Relaxed crystal structures

SrLaSbSe4 (Pnma), relaxed in r2SCAN+rVV10:
{"group": "Pnma", "cell": {"a": 12.095, "b": 4.259, "c": 15.262}, "sites": [["Sr", "4c", 0.2665, 0.25, 0.1494], ["La", "4c", 0.1159, 0.25, 0.4031], ["Sb", "4c", 0.064, 0.25, 0.8903], ["Se", "4c", 0.0552, 0.25, 0.5934], ["Se", "4c", 0.2557, 0.25, 0.8018], ["Se", "4c", 0.3319, 0.25, 0.5079], ["Se", "4c", 0.5137, 0.25, 0.2906]]}

SrLaSbS4 (Pnma), relaxed in r2SCAN+rVV10:
{"group": "Pnma", "cell": {"a": 11.675, "b": 4.101, "c": 14.625}, "sites": [["Sr", "4c", 0.266, 0.25, 0.1476], ["La", "4c", 0.1139, 0.25, 0.4012], ["Sb", "4c", 0.0668, 0.25, 0.8896], ["S", "4c", 0.0545, 0.25, 0.5923], ["S", "4c", 0.2533, 0.25, 0.8015], ["S", "4c", 0.3269, 0.25, 0.5055], ["S", "4c", 0.5126, 0.25, 0.2925]]}

SrSmSbS4 (Pnma), relaxed in r2SCAN+rVV10:
{"group": "Pnma", "cell": {"a": 11.523, "b": 4.051, "c": 14.444}, "sites": [["Sr", "4c", 0.2683, 0.25, 0.1502], ["Sm", "4c", 0.1119, 0.25, 0.4035], ["Sb", "4c", 0.0692, 0.25, 0.8899], ["S", "4c", 0.0512, 0.25, 0.5911], ["S", "4c", 0.2597, 0.25, 0.8051], ["S", "4c", 0.3211, 0.25, 0.5048], ["S", "4c", 0.5093, 0.25, 0.2889]]}

SrLaInS4 (Pnma), relaxed in r2SCAN+rVV10:
{"group": "Pnma", "cell": {"a": 11.467, "b": 4.064, "c": 14.493}, "sites": [["Sr", "4c", 0.2618, 0.25, 0.1542], ["La", "4c", 0.1128, 0.25, 0.3989], ["In", "4c", 0.0534, 0.25, 0.8902], ["S", "4c", 0.064, 0.25, 0.5906], ["S", "4c", 0.2543, 0.25, 0.8084], ["S", "4c", 0.361, 0.25, 0.5081], ["S", "4c", 0.5108, 0.25, 0.2914]]}

SrNdSbS4 (Pnma), relaxed in r2SCAN+rVV10:
{"group": "Pnma", "cell": {"a": 11.584, "b": 4.072, "c": 14.527}, "sites": [["Sr", "4c", 0.267, 0.25, 0.1493], ["Nd", "4c", 0.1128, 0.25, 0.4028], ["Sb", "4c", 0.0683, 0.25, 0.8896], ["S", "4c", 0.0531, 0.25, 0.592], ["S", "4c", 0.2573, 0.25, 0.8037], ["S", "4c", 0.3238, 0.25, 0.5052], ["S", "4c", 0.5103, 0.25, 0.2902]]}

SrLaInSeS3 (Pnma), relaxed in r2SCAN+rVV10:
{"group": "Pnma", "cell": {"a": 11.577, "b": 4.094, "c": 14.667}, "sites": [["Sr", "4c", 0.2663, 0.25, 0.1585], ["La", "4c", 0.1112, 0.25, 0.3994], ["In", "4c", 0.0554, 0.25, 0.8849], ["S", "4c", 0.0621, 0.25, 0.5903], ["S", "4c", 0.2564, 0.25, 0.8079], ["Se", "4c", 0.3571, 0.25, 0.5084], ["S", "4c", 0.5111, 0.25, 0.2893]]}

SrSmInS4 (Pnma), relaxed in r2SCAN+rVV10:
{"group": "Pnma", "cell": {"a": 11.487, "b": 3.995, "c": 14.242}, "sites": [["Sr", "4c", 0.2555, 0.25, 0.1561], ["Sm", "4c", 0.1005, 0.25, 0.3973], ["In", "4c", 0.0598, 0.25, 0.8925], ["S", "4c", 0.0694, 0.25, 0.5884], ["S", "4c", 0.2652, 0.25, 0.8158], ["S", "4c", 0.3624, 0.25, 0.5112], ["S", "4c", 0.5017, 0.25, 0.2882]]}

SrLaInSeS3 (Pnma), relaxed in r2SCAN+rVV10:
{"group": "Pnma", "cell": {"a": 11.839, "b": 4.102, "c": 14.544}, "sites": [["Sr", "4c", 0.2506, 0.25, 0.1441], ["La", "4c", 0.0968, 0.25, 0.3934], ["In", "4c", 0.0523, 0.25, 0.8925], ["S", "4c", 0.0724, 0.25, 0.5881], ["Se", "4c", 0.2554, 0.25, 0.8084], ["S", "4c", 0.3671, 0.25, 0.5102], ["S", "4c", 0.5092, 0.25, 0.2936]]}

SrLaInS4 (Pnma), relaxed in r2SCAN+rVV10:
{"group": "Pnma", "cell": {"a": 11.611, "b": 3.999, "c": 14.545}, "sites": [["La", "4c", 0.2608, 0.25, 0.155], ["Sr", "4c", 0.1057, 0.25, 0.3971], ["In", "4c", 0.0579, 0.25, 0.8918], ["S", "4c", 0.0805, 0.25, 0.5943], ["S", "4c", 0.2523, 0.25, 0.8047], ["S", "4c", 0.3632, 0.25, 0.5153], ["S", "4c", 0.5118, 0.25, 0.2959]]}

SrPrInS4 (Pnma), relaxed in r2SCAN+rVV10:
{"group": "Pnma", "cell": {"a": 11.61, "b": 3.966, "c": 14.51}, "sites": [["Pr", "4c", 0.2599, 0.25, 0.1539], ["Sr", "4c", 0.105, 0.25, 0.3961], ["In", "4c", 0.0589, 0.25, 0.8919], ["S", "4c", 0.0816, 0.25, 0.5939], ["S", "4c", 0.2521, 0.25, 0.8028], ["S", "4c", 0.3623, 0.25, 0.5159], ["S", "4c", 0.5137, 0.25, 0.2971]]}

SrLaInSeS3 (Pnma), relaxed in r2SCAN+rVV10:
{"group": "Pnma", "cell": {"a": 11.651, "b": 4.042, "c": 14.725}, "sites": [["La", "4c", 0.269, 0.25, 0.159], ["Sr", "4c", 0.1089, 0.25, 0.3991], ["In", "4c", 0.0555, 0.25, 0.8856], ["S", "4c", 0.0751, 0.25, 0.5953], ["S", "4c", 0.251, 0.25, 0.8038], ["Se", "4c", 0.3577, 0.25, 0.515], ["S", "4c", 0.5148, 0.25, 0.293]]}

SrSmInSeS3 (Pnma), relaxed in r2SCAN+rVV10:
{"group": "Pnma", "cell": {"a": 11.625, "b": 3.943, "c": 14.628}, "sites": [["Sm", "4c", 0.2668, 0.25, 0.1557], ["Sr", "4c", 0.1085, 0.25, 0.3967], ["In", "4c", 0.0571, 0.25, 0.886], ["S", "4c", 0.0789, 0.25, 0.5955], ["S", "4c", 0.2491, 0.25, 0.7972], ["Se", "4c", 0.3546, 0.25, 0.5137], ["S", "4c", 0.5235, 0.25, 0.2968]]}

SrSmInSeS3 (Pnma), relaxed in r2SCAN+rVV10:
{"group": "Pnma", "cell": {"a": 11.479, "b": 4.036, "c": 14.449}, "sites": [["Sr", "4c", 0.2647, 0.25, 0.1608], ["Sm", "4c", 0.1059, 0.25, 0.4004], ["In", "4c", 0.0584, 0.25, 0.8854], ["S", "4c", 0.0626, 0.25, 0.5889], ["S", "4c", 0.2644, 0.25, 0.813], ["Se", "4c", 0.355, 0.25, 0.5088], ["S", "4c", 0.5068, 0.25, 0.286]]}

SrSmInSeS3 (Pnma), relaxed in r2SCAN+rVV10:
{"group": "Pnma", "cell": {"a": 14.584, "b": 8.413, "c": 6.676}, "sites": [["Sm", "4a", 0, 0, 0], ["Sr", "4c", 0.2625, 0.25, 0.967], ["In", "4c", 0.0874, 0.25, 0.4088], ["S", "4c", 0.0786, 0.25, 0.7736], ["Se", "4c", 0.4233, 0.25, 0.2553], ["S", "8d", 0.1584, 0.0208, 0.2372]]}

SrLaInS4 (P21), relaxed in r2SCAN+rVV10:
{"group": "P2_1", "cell": {"a": 6.918, "b": 6.921, "c": 8.057, "beta": 107.38}, "sites": [["La", "2a", 0.213, 0.725, 0.5544], ["Sr", "2a", 0.2483, 0.7044, 0.0606], ["In", "2a", 0.2569, 0.2309, 0.3185], ["S", "2a", 1.0045, 0.9719, 0.2596], ["S", "2a", 0.9861, 0.4857, 0.253], ["S", "2a", 0.4692, 0.3491, 0.6041], ["S", "2a", 0.4612, 0.3084, 0.1295]]}

SrLaInS4 (Pmc21), relaxed in r2SCAN+rVV10:
{"group": "Pmc2_1", "cell": {"a": 4.035, "b": 14.541, "c": 11.521}, "sites": [["Sr", "2a", 0, 0.9048, 0.262], ["La", "2a", 0, 0.1496, 0.1083], ["In", "2a", 0, 0.6416, 0.0524], ["S", "2a", 0, 0.3432, 0.0733], ["S", "2a", 0, 0.5528, 0.2481], ["S", "2a", 0, 0.2655, 0.3523], ["S", "2a", 0, 0.0433, 0.5101], ["La", "2b", 0.5, 0.5942, 0.7359], ["Sr", "2b", 0.5, 0.3513, 0.886], ["In", "2b", 0.5, 0.8611, 0.9453], ["S", "2b", 0.5, 0.1569, 0.9341], ["S", "2b", 0.5, 0.9394, 0.7453], ["S", "2b", 0.5, 0.2415, 0.6302], ["S", "2b", 0.5, 0.4563, 0.4835]]}

SrLaInS4 (Pnma), relaxed in r2SCAN:
{"group": "Pnma", "cell": {"a": 11.703, "b": 4.009, "c": 14.614}, "sites": [["La", "4c", 0.2593, 0.25, 0.1547], ["Sr", "4c", 0.1032, 0.25, 0.3957], ["In", "4c", 0.0587, 0.25, 0.8921], ["S", "4c", 0.0827, 0.25, 0.5935], ["S", "4c", 0.2524, 0.25, 0.8048], ["S", "4c", 0.3647, 0.25, 0.5158], ["S", "4c", 0.5116, 0.25, 0.2969]]}

SrLaInSeS3 (Pmc21), relaxed in r2SCAN+rVV10:
{"group": "Pmc2_1", "cell": {"a": 4.175, "b": 7.357, "c": 11.662}, "sites": [["Sr", "2a", 0, 0.1559, 0], ["La", "2a", 0, 0.3467, 0.3656], ["In", "2b", 0.5, 0.2601, 0.6816], ["Se", "2a", 0, 0.015, 0.7393], ["S", "2a", 0, 0.486, 0.6317], ["S", "2b", 0.5, 0.1368, 0.477], ["S", "2b", 0.5, 0.3834, 0.8871]]}

SrLaInSeS3 (Pmc21), relaxed in r2SCAN+rVV10:
{"group": "Pmc2_1", "cell": {"a": 4.069, "b": 14.713, "c": 11.608}, "sites": [["Sr", "2a", 0, 0.9094, 0.267], ["La", "2a", 0, 0.151, 0.1073], ["In", "2a", 0, 0.6363, 0.0524], ["S", "2a", 0, 0.3437, 0.0696], ["S", "2a", 0, 0.5518, 0.2482], ["Se", "2a", 0, 0.2652, 0.3479], ["S", "2a", 0, 0.0405, 0.511], ["La", "2b", 0.5, 0.5907, 0.7293], ["Sr", "2b", 0.5, 0.3508, 0.8854], ["In", "2b", 0.5, 0.867, 0.9447], ["S", "2b", 0.5, 0.1573, 0.9362], ["S", "2b", 0.5, 0.9396, 0.7441], ["Se", "2b", 0.5, 0.2408, 0.6342], ["S", "2b", 0.5, 0.4581, 0.4817]]}
